Relaxed structures: F-43m GaP(110) on I41/a CaMoO4(001)

4 cells of GaP(110) on 3 of CaMoO4(001), with [1-10] along [110]; the film is strained by +1.7% and −4.1% in the plane and +0.1% along its normal. The learned potential PET-MAD placed the film on the substrate, for up to three pairs of terminations. DFT then relaxed up to 6 Å on each side of the interface, with the rest of the substrate held and the rest of the film rigid, and the same atoms of each slab alone.

The interface (21 Ca, 40 Ga, 21 Mo, 84 O and 40 P atoms), relaxed in r2SCAN+rVV10:
206
Lattice="5.2092 5.2092 0 -10.4184 5.2092 0 0 0 51.2" pbc="T T F"
O -0.882 1.164 6.547
O -4.334 4.057 6.545
O 0.876 4.057 6.545
O -6.092 6.373 6.547
O -0.882 6.373 6.547
O -4.334 9.266 6.545
Mo -0.004 0.004 7.52
Mo -5.213 5.213 7.52
Mo -0.004 5.213 7.52
Ca -2.607 2.605 7.573
Ca 2.602 2.605 7.573
Ca -2.608 7.814 7.573
O -6.495 4.317 8.423
O -1.286 4.317 8.423
O 3.923 4.317 8.423
O -9.135 6.103 8.424
O -3.926 6.103 8.424
O 1.283 6.103 8.424
O -1.254 1.758 9.359
O -3.954 3.451 9.361
O 1.255 3.451 9.361
O -6.463 6.967 9.359
O -1.254 6.967 9.359
O -3.954 8.66 9.361
Mo -5.209 2.604 10.301
Mo 0 2.604 10.301
Ca -7.816 5.21 10.297
Ca -2.607 5.21 10.297
Ca 2.603 5.21 10.297
Mo -5.209 7.814 10.301
O 0.802 1.357 11.273
O -6.012 3.852 11.273
O -0.803 3.852 11.273
O -4.407 6.566 11.273
O 0.802 6.566 11.273
O -6.012 9.061 11.273
O -1.805 1.343 12.182
O -3.404 3.867 12.182
O 1.805 3.867 12.182
O -7.015 6.552 12.182
O -1.805 6.552 12.182
O -3.404 9.076 12.182
Ca 0 0 13.15
Mo -2.605 2.605 13.15
Mo 2.605 2.605 13.15
Ca -5.209 5.209 13.15
Ca 0 5.209 13.15
Mo -2.605 7.814 13.15
O 1.343 1.805 14.118
O -6.552 3.404 14.118
O -1.343 3.404 14.118
O -3.867 7.015 14.118
O 1.343 7.015 14.118
O -6.552 8.613 14.118
O -1.343 0.799 15.008
O -3.867 4.41 15.008
O 1.343 4.41 15.008
O -6.552 6.008 15.008
O -1.343 6.008 15.008
O -3.866 9.619 15.008
Ca -5.209 2.605 15.976
Ca 0 2.605 15.976
Mo -7.814 5.209 15.976
Mo -2.605 5.209 15.976
Mo 2.605 5.209 15.976
Ca -5.209 7.814 15.976
O -7.015 3.947 16.944
O -1.805 3.947 16.944
O 3.404 3.947 16.944
O -8.613 6.471 16.944
O -3.404 6.471 16.944
O 1.805 6.471 16.944
O -0.799 1.262 17.835
O -4.41 3.947 17.835
O 0.799 3.947 17.835
O -6.008 6.471 17.835
O -0.799 6.471 17.835
O -4.41 9.156 17.835
Mo 0 0 18.802
Ca -2.605 2.605 18.802
Ca 2.605 2.605 18.802
Mo -5.209 5.209 18.802
Mo 0 5.209 18.802
Ca -2.605 7.814 18.802
O -6.471 4.41 19.77
O -1.262 4.41 19.77
O 3.947 4.41 19.77
O -9.157 6.008 19.77
O -3.947 6.008 19.77
O 1.262 6.008 19.77
O -4.005 3.409 20.567
O -1.224 7.043 20.621
O -1.26 1.794 20.698
O 1.3 3.373 20.717
O -6.489 7.026 20.748
O -3.964 8.622 20.713
Mo -5.197 2.627 21.619
Ca -2.604 5.173 21.567
Mo 0.023 2.569 21.658
Ca -7.847 5.211 21.651
Ca 2.612 5.221 21.674
Mo -5.229 7.846 21.687
O -6.131 3.877 22.541
O 0.806 6.487 22.471
O 0.799 1.292 22.639
O -0.767 3.848 22.579
O -4.422 6.584 22.652
O -6.043 9.098 22.654
O -3.565 3.779 23.166
O -1.738 6.595 23.276
O -3.514 9.023 23.615
O -1.799 1.357 23.686
O 1.75 3.772 23.661
O -6.998 6.631 23.76
Ca -5.215 5.054 24.3
Mo -2.724 2.731 24.436
Ca -0.029 5.31 24.352
Mo -2.615 7.674 24.364
Ca 5.16 5.225 24.504
Mo 2.553 2.62 24.729
O -1.84 4.085 25.146
O -4.205 2.157 25.183
O -3.541 6.458 25.312
O -1.338 8.4 25.358
O 1.23 1.78 25.624
O 3.561 3.773 25.696
P -1.905 1.826 26.954
P -6.203 6.043 27.006
P 0.584 4.63 27.071
P -3.713 8.832 27.137
Ga -3.978 6.558 27.321
Ga 0.267 2.393 27.356
Ga -6.648 3.81 27.353
Ga 2.836 4.838 27.373
Ga -2.99 2.912 28.811
P -2.742 5.259 28.882
Ga -0.425 5.566 28.948
P -0.122 7.87 28.924
Ga -6.92 6.809 29.106
P 1.21 1.368 29.193
P 3.79 3.886 29.221
Ga -4.377 9.521 29.212
P -2.127 2.044 30.9
Ga -6.236 3.568 30.939
Ga -3.639 6.155 30.921
Ga 0.178 2.357 31.021
P 0.469 4.654 30.953
Ga 2.768 4.946 31.019
P -5.942 5.864 30.995
P -3.334 8.468 31.004
P 1.178 1.346 32.895
Ga -3.032 2.952 32.895
P 3.783 3.951 32.895
P -2.729 5.253 32.895
Ga -0.427 5.556 32.895
Ga -6.939 6.859 32.895
P -0.124 7.858 32.895
Ga -4.334 9.463 32.895
P -2.077 1.998 34.819
Ga 0.224 2.301 34.819
Ga -6.288 3.603 34.819
P 0.527 4.602 34.819
Ga 2.829 4.905 34.819
P -5.984 5.905 34.819
Ga -3.683 6.208 34.819
P -3.38 8.509 34.819
P 1.178 1.346 36.744
Ga -3.032 2.952 36.743
P 3.783 3.951 36.744
P -2.729 5.253 36.744
Ga -0.427 5.556 36.743
Ga -6.939 6.859 36.743
P -0.124 7.858 36.744
Ga -4.334 9.463 36.743
P -2.077 1.998 38.668
Ga 0.224 2.301 38.668
Ga -6.288 3.603 38.668
P 0.527 4.602 38.668
Ga 2.829 4.905 38.668
P -5.984 5.905 38.668
Ga -3.683 6.208 38.668
P -3.38 8.509 38.668
P 1.162 1.363 40.606
Ga -3.042 2.963 40.565
P 3.766 3.967 40.606
P -2.745 5.27 40.606
Ga -0.437 5.568 40.565
Ga -6.948 6.87 40.565
P -0.141 7.874 40.606
Ga -4.344 9.475 40.565
P -2.078 1.997 42.493
P 0.526 4.602 42.493
P -5.985 5.904 42.493
P -3.38 8.509 42.493
Ga 0.227 2.298 42.59
Ga -6.285 3.601 42.59
Ga 2.831 4.903 42.59
Ga -3.68 6.205 42.59
Ga -3.309 3.224 44.02
Ga -0.704 5.828 44.02
Ga -7.216 7.131 44.02
Ga -4.611 9.735 44.02
P 1.063 1.457 44.648
P -5.449 2.759 44.648
P 3.667 4.061 44.648
P -2.844 5.364 44.648

The strained slab of F-43m GaP(110) alone (40 Ga and 40 P atoms), relaxed in r2SCAN+rVV10:
80
Lattice="5.2092 5.2092 0 -10.4184 5.2092 0 0 0 32" pbc="T T F"
P -2.182 2.109 7.135
P 0.423 4.713 7.134
P -6.088 6.015 7.134
P -3.485 8.62 7.135
Ga -0.041 2.572 7.762
Ga -6.553 3.875 7.763
Ga 2.564 5.179 7.763
Ga -3.948 6.481 7.762
Ga -3.018 2.95 9.191
Ga -0.413 5.555 9.191
Ga -6.925 6.856 9.19
Ga -4.321 9.461 9.19
P 1.19 1.346 9.288
P 3.794 3.951 9.288
P -2.716 5.252 9.287
P -0.112 7.857 9.288
P -2.083 2.016 11.175
Ga 0.226 2.313 11.216
Ga -6.286 3.615 11.216
P 0.521 4.62 11.175
Ga 2.83 4.918 11.216
P -5.99 5.922 11.175
Ga -3.681 6.22 11.215
P -3.386 8.527 11.175
P 1.191 1.346 13.113
Ga -3.02 2.952 13.113
P 3.795 3.951 13.113
P -2.716 5.253 13.113
Ga -0.415 5.556 13.113
Ga -6.926 6.859 13.113
P -0.112 7.858 13.113
Ga -4.322 9.463 13.113
P -2.065 1.998 15.038
Ga 0.236 2.301 15.038
Ga -6.275 3.603 15.038
P 0.539 4.602 15.038
Ga 2.841 4.905 15.038
P -5.972 5.905 15.038
Ga -3.671 6.208 15.038
P -3.367 8.509 15.038
P 1.191 1.346 16.962
Ga -3.02 2.952 16.962
P 3.795 3.951 16.962
P -2.716 5.253 16.962
Ga -0.415 5.556 16.962
Ga -6.926 6.859 16.962
P -0.112 7.858 16.962
Ga -4.322 9.463 16.962
P -2.065 1.998 18.886
Ga 0.236 2.301 18.886
Ga -6.275 3.603 18.886
P 0.539 4.602 18.886
Ga 2.841 4.905 18.886
P -5.972 5.905 18.886
Ga -3.671 6.208 18.886
P -3.367 8.509 18.886
P 1.174 1.363 20.825
Ga -3.029 2.963 20.783
P 3.779 3.967 20.825
P -2.733 5.27 20.825
Ga -0.425 5.568 20.783
Ga -6.936 6.87 20.783
P -0.128 7.874 20.825
Ga -4.331 9.475 20.783
P -2.066 1.997 22.711
P 0.539 4.602 22.711
P -5.973 5.904 22.711
P -3.368 8.509 22.711
Ga 0.239 2.298 22.808
Ga -6.273 3.601 22.808
Ga 2.844 4.903 22.808
Ga -3.668 6.205 22.808
Ga -3.296 3.224 24.238
Ga -0.692 5.828 24.238
Ga -7.203 7.131 24.238
Ga -4.599 9.735 24.238
P 1.075 1.457 24.866
P -5.436 2.759 24.866
P 3.679 4.061 24.866
P -2.832 5.364 24.866
